Relaxed structures: P63/mmc LaSeF(0001) on P63/mmc Sc2O2S(0001)

6 cells of LaSeF(0001) on 8 of Sc2O2S(0001), with [01-10] along [11-20]; the film is strained by −3.1% and −3.1% in the plane and +2.2% along its normal. The learned potential PET-MAD placed the film on the substrate, for up to three pairs of terminations. DFT then relaxed up to 6 Å on each side of the interface, with the rest of the substrate held and the rest of the film rigid, and the same atoms of each slab alone.

The interface (30 F, 30 La, 48 O, 24 S, 48 Sc and 30 Se atoms), relaxed in r2SCAN+rVV10:
210
Lattice="7.0548 0 0 0 12.2192 0 0 0 56" pbc="T T F"
O 3.525 2.038 7.403
O 7.052 2.038 7.403
O 1.761 5.092 7.403
O 5.288 5.092 7.403
O 3.525 8.147 7.403
O 7.052 8.147 7.403
O 1.761 11.202 7.403
O 5.288 11.202 7.403
Sc 1.759 1.018 7.98
Sc 5.287 1.018 7.98
Sc 3.523 4.072 7.98
Sc 7.051 4.072 7.98
Sc 1.759 7.127 7.98
Sc 5.287 7.127 7.98
Sc 3.523 10.182 7.98
Sc 7.051 10.182 7.98
S 3.523 -0.001 9.763
S 7.051 -0.001 9.763
S 1.76 3.054 9.763
S 5.287 3.054 9.763
S 3.523 6.109 9.763
S 7.051 6.109 9.763
S 1.76 9.163 9.763
S 5.287 9.163 9.763
Sc 1.76 1.016 11.552
Sc 5.288 1.016 11.552
Sc 3.524 4.071 11.552
Sc 7.051 4.071 11.552
Sc 1.76 7.126 11.552
Sc 5.288 7.126 11.552
Sc 3.524 10.181 11.552
Sc 7.051 10.181 11.552
O 3.523 2.036 12.067
O 7.051 2.036 12.067
O 1.76 5.091 12.067
O 5.287 5.091 12.067
O 3.523 8.146 12.067
O 7.051 8.146 12.067
O 1.76 11.201 12.067
O 5.287 11.201 12.067
O 1.764 1.018 13.698
O 5.291 1.018 13.698
O 0 4.073 13.698
O 3.527 4.073 13.698
O 1.764 7.128 13.698
O 5.291 7.128 13.698
O 0 10.183 13.698
O 3.527 10.183 13.698
Sc 0 2.036 14.221
Sc 3.527 2.036 14.221
Sc 1.764 5.091 14.221
Sc 5.291 5.091 14.221
Sc 0 8.146 14.221
Sc 3.527 8.146 14.221
Sc 1.764 11.201 14.221
Sc 5.291 11.201 14.221
S 0 0 16.014
S 3.527 0 16.014
S 1.764 3.055 16.014
S 5.291 3.055 16.014
S 0 6.11 16.014
S 3.527 6.11 16.014
S 1.764 9.164 16.014
S 5.291 9.164 16.014
Sc 0 2.036 17.807
Sc 3.527 2.036 17.807
Sc 1.764 5.091 17.807
Sc 5.291 5.091 17.807
Sc 0 8.146 17.807
Sc 3.527 8.146 17.807
Sc 1.764 11.201 17.807
Sc 5.291 11.201 17.807
O 1.764 1.018 18.33
O 5.291 1.018 18.33
O 0 4.073 18.33
O 3.527 4.073 18.33
O 1.764 7.128 18.33
O 5.291 7.128 18.33
O 0 10.183 18.33
O 3.527 10.183 18.33
O 3.528 8.14 19.938
O 7.053 8.143 19.933
O 0.001 2.037 19.982
O 3.524 2.038 19.972
O 1.762 5.07 19.957
O 5.288 5.075 19.957
O 1.762 11.219 19.953
O 5.294 11.227 19.957
Sc 3.525 10.182 20.446
Sc 1.766 1.025 20.494
Sc 5.286 1.029 20.486
Sc 0 4.078 20.49
Sc 3.523 4.077 20.497
Sc 1.762 7.12 20.47
Sc 5.29 7.116 20.457
Sc 0.004 10.18 20.451
S 0.012 6.112 22.232
S 1.758 9.145 22.197
S 5.301 9.168 22.158
S 0.029 0.001 22.325
S 3.499 0.016 22.296
S 5.268 3.054 22.318
S 3.496 6.104 22.273
S 1.781 3.065 22.366
Sc 5.292 7.127 23.95
Sc 3.596 10.12 23.873
Sc 7.009 10.138 23.99
Sc 5.295 1.006 24.077
Sc 7.041 4.133 24.065
Sc 1.712 7.273 24.142
Sc 1.72 0.992 24.209
Sc 3.54 4.135 24.156
O 3.642 8.18 24.548
O 6.93 8.192 24.5
O 7.039 2.079 24.646
O 5.317 5.144 24.588
O 5.269 11.181 24.602
O 1.672 5.293 24.735
O 1.812 10.772 24.712
O 3.523 1.951 24.775
F 3.398 4.147 26.212
F 1.749 7.98 26.238
F 1.73 0.479 26.252
La 2.352 10.265 27.183
La 2.865 2.139 27.444
La 2.614 6.132 27.41
Se 3.899 8.286 28.861
Se 3.977 12.167 28.867
Se 0.475 2.171 29.01
Se 0.323 10.269 29.007
Se 0.386 6.153 29.051
Se 4.024 4.196 29.158
La 1.577 0.086 31.067
F 6.275 0.078 31.074
F 2.833 2.077 31.088
La 1.611 4.149 31.133
F 2.797 6.228 31.114
La 1.571 8.23 31.073
F 6.268 8.237 31.074
F 2.777 10.267 31.083
La 5.116 10.26 31.124
La 5.175 2.129 31.151
F 6.311 4.159 31.175
La 5.145 6.193 31.163
Se 3.954 0.083 33.216
Se 0.427 2.119 33.216
Se 3.954 4.156 33.216
Se 0.427 6.192 33.216
Se 3.954 8.229 33.216
Se 0.427 10.265 33.216
F 1.599 0.083 35.308
La 6.303 0.084 35.31
La 2.776 2.12 35.31
F 5.127 2.12 35.308
F 1.599 4.157 35.308
La 6.303 4.157 35.31
La 2.776 6.193 35.31
F 5.127 6.193 35.308
F 1.599 8.23 35.308
La 6.303 8.23 35.31
La 2.776 10.266 35.31
F 5.127 10.266 35.308
Se 3.953 0.084 37.404
Se 0.425 2.12 37.404
Se 3.953 4.157 37.404
Se 0.425 6.193 37.404
Se 3.953 8.23 37.404
Se 0.425 10.267 37.404
La 1.601 0.082 39.499
F 6.305 0.083 39.499
F 2.778 2.119 39.499
La 5.128 2.119 39.499
La 1.601 4.155 39.499
F 6.305 4.156 39.499
F 2.778 6.193 39.499
La 5.128 6.192 39.499
La 1.601 8.228 39.499
F 6.305 8.229 39.499
F 2.778 10.266 39.499
La 5.128 10.265 39.499
Se 3.954 0.083 41.592
Se 0.427 2.119 41.592
Se 3.954 4.156 41.592
Se 0.427 6.192 41.592
Se 3.954 8.229 41.592
Se 0.427 10.265 41.592
F 1.583 0.083 43.671
La 6.296 0.082 43.691
La 2.787 2.119 43.698
F 5.146 2.119 43.69
F 1.583 4.156 43.671
La 6.296 4.155 43.691
La 2.787 6.192 43.698
F 5.146 6.192 43.69
F 1.583 8.229 43.671
La 6.296 8.229 43.691
La 2.787 10.265 43.698
F 5.146 10.265 43.69
Se 3.984 0.08 45.758
Se 0.424 2.12 45.817
Se 3.984 4.153 45.758
Se 0.424 6.194 45.817
Se 3.984 8.226 45.758
Se 0.424 10.267 45.817
La 1.825 0.082 47.451
La 1.825 4.155 47.451
La 1.825 8.228 47.451
F 2.13 2.118 48.636
F 2.13 6.191 48.636
F 2.13 10.264 48.636

The strained slab of P63/mmc LaSeF(0001) alone (30 F, 30 La and 30 Se atoms), relaxed in r2SCAN+rVV10:
90
Lattice="7.0548 0 0 0 12.2192 0 0 0 35.84" pbc="T T F"
F 2.312 0.075 6.659
F 2.312 4.149 6.66
F 2.309 8.221 6.66
La 2.561 2.112 7.862
La 2.56 6.185 7.862
La 2.56 10.258 7.862
Se 3.951 0.075 9.497
Se 0.378 2.112 9.548
Se 3.951 4.148 9.497
Se 0.377 6.185 9.548
Se 3.951 8.222 9.497
Se 0.377 10.258 9.548
La 1.575 0.075 11.632
F 6.274 0.075 11.631
F 2.782 2.112 11.626
La 1.575 4.148 11.632
F 6.274 4.148 11.631
F 2.782 6.185 11.626
La 1.574 8.222 11.632
F 6.274 8.221 11.631
F 2.782 10.258 11.626
La 5.124 2.111 11.654
La 5.124 6.184 11.654
La 5.124 10.258 11.654
Se 3.941 0.076 13.733
Se 0.414 2.113 13.733
Se 3.941 4.149 13.733
Se 0.414 6.186 13.733
Se 3.941 8.222 13.733
Se 0.414 10.259 13.733
F 1.587 0.077 15.825
La 6.29 0.077 15.827
La 2.763 2.114 15.827
F 5.114 2.114 15.825
F 1.587 4.15 15.825
La 6.29 4.15 15.827
La 2.763 6.187 15.827
F 5.114 6.186 15.825
F 1.587 8.223 15.825
La 6.29 8.223 15.827
La 2.763 10.26 15.827
F 5.114 10.26 15.825
Se 3.94 0.077 17.921
Se 0.412 2.114 17.921
Se 3.94 4.15 17.921
Se 0.412 6.187 17.921
Se 3.94 8.223 17.921
Se 0.412 10.26 17.921
La 1.588 0.076 20.016
F 6.292 0.076 20.017
F 2.765 2.113 20.017
La 5.116 2.112 20.016
La 1.588 4.149 20.016
F 6.292 4.15 20.017
F 2.765 6.186 20.017
La 5.116 6.185 20.016
La 1.588 8.222 20.016
F 6.292 8.223 20.017
F 2.765 10.259 20.017
La 5.116 10.258 20.016
Se 3.941 0.076 22.109
Se 0.414 2.113 22.109
Se 3.941 4.149 22.109
Se 0.414 6.186 22.109
Se 3.941 8.222 22.109
Se 0.414 10.259 22.109
F 1.57 0.076 24.189
La 6.283 0.076 24.208
La 2.774 2.112 24.215
F 5.133 2.112 24.207
F 1.57 4.149 24.189
La 6.283 4.149 24.208
La 2.774 6.185 24.215
F 5.133 6.185 24.207
F 1.57 8.222 24.189
La 6.283 8.222 24.208
La 2.774 10.258 24.215
F 5.133 10.258 24.207
Se 3.971 0.074 26.276
Se 0.411 2.114 26.334
Se 3.971 4.147 26.276
Se 0.411 6.187 26.334
Se 3.971 8.22 26.276
Se 0.411 10.26 26.334
La 1.812 0.076 27.968
La 1.812 4.149 27.968
La 1.812 8.222 27.968
F 2.117 2.111 29.153
F 2.117 6.184 29.153
F 2.117 10.257 29.153

The interface (30 F, 30 La, 48 O, 24 S, 48 Sc and 30 Se atoms), relaxed in r2SCAN+rVV10:
210
Lattice="7.0548 0 0 0 12.2192 0 0 0 53.76" pbc="T T F"
O 3.525 2.038 6.771
O 7.052 2.038 6.771
O 1.761 5.092 6.771
O 5.288 5.092 6.771
O 3.525 8.147 6.771
O 7.052 8.147 6.771
O 1.761 11.202 6.771
O 5.288 11.202 6.771
Sc 1.759 1.018 7.347
Sc 5.287 1.018 7.347
Sc 3.523 4.072 7.347
Sc 7.051 4.072 7.347
Sc 1.759 7.127 7.347
Sc 5.287 7.127 7.347
Sc 3.523 10.182 7.347
Sc 7.051 10.182 7.347
S 3.523 -0.001 9.131
S 7.051 -0.001 9.131
S 1.76 3.054 9.131
S 5.287 3.054 9.131
S 3.523 6.109 9.131
S 7.051 6.109 9.131
S 1.76 9.163 9.131
S 5.287 9.163 9.131
Sc 1.76 1.016 10.919
Sc 5.288 1.016 10.919
Sc 3.524 4.071 10.919
Sc 7.051 4.071 10.919
Sc 1.76 7.126 10.919
Sc 5.288 7.126 10.919
Sc 3.524 10.181 10.919
Sc 7.051 10.181 10.919
O 3.523 2.036 11.434
O 7.051 2.036 11.434
O 1.76 5.091 11.434
O 5.287 5.091 11.434
O 3.523 8.146 11.434
O 7.051 8.146 11.434
O 1.76 11.201 11.434
O 5.287 11.201 11.434
O 1.764 1.018 13.065
O 5.291 1.018 13.065
O 0 4.073 13.065
O 3.527 4.073 13.065
O 1.764 7.128 13.065
O 5.291 7.128 13.065
O 0 10.183 13.065
O 3.527 10.183 13.065
Sc 0 2.036 13.588
Sc 3.527 2.036 13.588
Sc 1.764 5.091 13.588
Sc 5.291 5.091 13.588
Sc 0 8.146 13.588
Sc 3.527 8.146 13.588
Sc 1.764 11.201 13.588
Sc 5.291 11.201 13.588
S 0 0 15.381
S 3.527 0 15.381
S 1.764 3.055 15.381
S 5.291 3.055 15.381
S 0 6.11 15.381
S 3.527 6.11 15.381
S 1.764 9.164 15.381
S 5.291 9.164 15.381
Sc 0 2.036 17.174
Sc 3.527 2.036 17.174
Sc 1.764 5.091 17.174
Sc 5.291 5.091 17.174
Sc 0 8.146 17.174
Sc 3.527 8.146 17.174
Sc 1.764 11.201 17.174
Sc 5.291 11.201 17.174
O 1.764 1.018 17.697
O 5.291 1.018 17.697
O 0 4.073 17.697
O 3.527 4.073 17.697
O 1.764 7.128 17.697
O 5.291 7.128 17.697
O 0 10.183 17.697
O 3.527 10.183 17.697
O 0.001 2.044 19.319
O 3.527 2.043 19.322
O 1.764 5.091 19.328
O 5.291 5.093 19.325
O 0.001 8.14 19.319
O 3.528 8.14 19.322
O 1.764 11.2 19.316
O 5.291 11.201 19.313
Sc 1.764 1.02 19.834
Sc 5.291 1.019 19.831
Sc 0 4.076 19.842
Sc 3.527 4.076 19.847
Sc 1.765 7.128 19.848
Sc 5.292 7.127 19.84
Sc 0.001 10.18 19.83
Sc 3.527 10.181 19.834
S 7.05 0.01 21.602
S 1.764 3.052 21.644
S 5.292 3.069 21.639
S 1.764 9.146 21.625
S 5.296 9.169 21.611
S 3.532 12.212 21.607
S 0.001 6.115 21.65
S 3.527 6.099 21.66
Sc 1.761 1.015 23.399
Sc 5.301 1.008 23.368
Sc 7.051 4.07 23.414
Sc 5.299 7.135 23.399
Sc 3.534 10.199 23.399
Sc 7.047 10.18 23.363
Sc 3.519 4.061 23.474
Sc 1.772 7.133 23.491
O 3.561 1.986 23.931
O 3.584 8.197 23.93
O 1.721 11.204 23.872
O 7.043 2.026 24.008
O 1.736 5.091 23.968
O 7.037 8.157 24.017
O 5.313 11.2 23.986
O 5.293 5.089 24.056
Se 2.578 3.19 26.643
Se 2.545 7.207 26.64
Se 2.618 11.305 26.666
F 5.406 3.154 27.913
F 5.398 7.241 27.898
F 5.417 11.307 27.939
La 3.895 1.131 28.296
La 3.884 5.199 28.264
La 3.888 9.267 28.274
F 1.534 1.13 28.611
F 1.537 9.263 28.642
La 0.525 3.168 28.726
F 1.548 5.199 28.713
La 0.512 7.228 28.735
La 0.537 11.305 28.739
Se 6.237 1.126 30.59
Se 2.892 3.148 30.62
Se 6.214 5.194 30.59
Se 2.892 7.241 30.62
Se 6.228 9.27 30.59
Se 2.894 11.31 30.621
La 1.629 1.123 32.709
F 3.981 1.123 32.707
F 0.453 3.16 32.707
La 5.157 3.16 32.709
La 1.629 5.197 32.709
F 3.981 5.196 32.707
F 0.453 7.233 32.707
La 5.157 7.233 32.709
La 1.629 9.27 32.709
F 3.981 9.269 32.707
F 0.453 11.306 32.707
La 5.157 11.306 32.709
Se 6.334 1.124 34.803
Se 2.806 3.16 34.803
Se 6.334 5.197 34.803
Se 2.806 7.233 34.803
Se 6.334 9.27 34.803
Se 2.806 11.306 34.803
F 1.631 1.123 36.898
La 3.982 1.122 36.898
La 0.455 3.159 36.898
F 5.159 3.159 36.898
F 1.631 5.196 36.898
La 3.982 5.195 36.898
La 0.455 7.232 36.898
F 5.159 7.232 36.898
F 1.631 9.269 36.898
La 3.982 9.268 36.898
La 0.455 11.305 36.898
F 5.159 11.306 36.898
Se 6.335 1.122 38.991
Se 2.808 3.159 38.991
Se 6.335 5.195 38.991
Se 2.808 7.232 38.991
Se 6.335 9.269 38.991
Se 2.808 11.305 38.991
La 1.629 1.123 41.085
F 3.981 1.123 41.083
F 0.453 3.16 41.083
La 5.157 3.16 41.085
La 1.629 5.197 41.085
F 3.981 5.196 41.083
F 0.453 7.233 41.083
La 5.157 7.233 41.085
La 1.629 9.27 41.085
F 3.981 9.269 41.083
F 0.453 11.306 41.083
La 5.157 11.306 41.085
Se 6.424 1.122 43.165
Se 2.7 3.16 43.193
Se 6.424 5.196 43.165
Se 2.7 7.233 43.193
Se 6.424 9.269 43.165
Se 2.7 11.306 43.193
La 4.056 1.121 45.027
La 4.056 5.194 45.027
La 4.056 9.267 45.027
F 5.072 3.157 45.111
F 5.072 7.23 45.111
F 5.072 11.303 45.111
La 0.353 3.153 45.556
La 0.353 7.226 45.556
La 0.353 11.299 45.556
F 1.902 1.118 45.905
F 1.902 5.191 45.905
F 1.902 9.264 45.905
Se 6.093 1.119 47.163
Se 6.093 5.192 47.163
Se 6.093 9.265 47.163

The strained slab of P63/mmc LaSeF(0001) alone (30 F, 30 La and 30 Se atoms), relaxed in r2SCAN+rVV10:
90
Lattice="7.0548 0 0 0 12.2192 0 0 0 33.6" pbc="T T F"
Se 2.605 3.16 6.523
Se 2.602 7.232 6.523
Se 2.602 11.306 6.523
F 5.431 3.16 7.811
F 5.431 7.233 7.811
F 5.431 11.306 7.81
La 3.898 1.124 8.171
La 3.898 5.197 8.172
La 3.897 9.27 8.173
F 1.556 1.125 8.557
La 0.545 3.16 8.639
F 1.556 5.196 8.554
La 0.546 7.233 8.64
F 1.556 9.27 8.556
La 0.546 11.307 8.64
Se 6.241 1.125 10.492
Se 2.91 3.161 10.521
Se 6.241 5.197 10.493
Se 2.91 7.234 10.521
Se 6.241 9.271 10.492
Se 2.91 11.307 10.521
La 1.647 1.126 12.616
F 3.998 1.126 12.614
F 0.471 3.162 12.614
La 5.175 3.162 12.616
La 1.647 5.199 12.616
F 3.998 5.199 12.614
F 0.471 7.235 12.614
La 5.175 7.235 12.616
La 1.647 9.272 12.616
F 3.998 9.272 12.614
F 0.471 11.308 12.614
La 5.175 11.308 12.616
Se 6.351 1.126 14.71
Se 2.824 3.162 14.71
Se 6.351 5.199 14.71
Se 2.824 7.236 14.71
Se 6.351 9.272 14.71
Se 2.824 11.309 14.71
F 1.649 1.125 16.805
La 4 1.124 16.805
La 0.472 3.161 16.805
F 5.177 3.162 16.805
F 1.649 5.198 16.805
La 4 5.197 16.805
La 0.472 7.234 16.805
F 5.177 7.235 16.805
F 1.649 9.271 16.805
La 4 9.271 16.805
La 0.472 11.307 16.805
F 5.177 11.308 16.805
Se 6.353 1.125 18.898
Se 2.826 3.161 18.898
Se 6.353 5.198 18.898
Se 2.826 7.234 18.898
Se 6.353 9.271 18.898
Se 2.826 11.307 18.898
La 1.647 1.126 20.992
F 3.998 1.126 20.99
F 0.471 3.162 20.99
La 5.175 3.162 20.992
La 1.647 5.199 20.992
F 3.998 5.199 20.99
F 0.471 7.235 20.99
La 5.175 7.235 20.992
La 1.647 9.272 20.992
F 3.998 9.272 20.99
F 0.471 11.308 20.99
La 5.175 11.308 20.992
Se 6.442 1.125 23.072
Se 2.718 3.162 23.1
Se 6.442 5.198 23.072
Se 2.718 7.236 23.1
Se 6.442 9.271 23.072
Se 2.718 11.309 23.1
La 4.074 1.123 24.934
La 4.074 5.196 24.934
La 4.074 9.269 24.934
F 5.09 3.159 25.018
F 5.09 7.232 25.018
F 5.09 11.305 25.018
La 0.371 3.155 25.463
La 0.371 7.228 25.463
La 0.371 11.301 25.463
F 1.919 1.12 25.812
F 1.919 5.193 25.812
F 1.919 9.266 25.812
Se 6.111 1.121 27.07
Se 6.111 5.194 27.07
Se 6.111 9.267 27.07
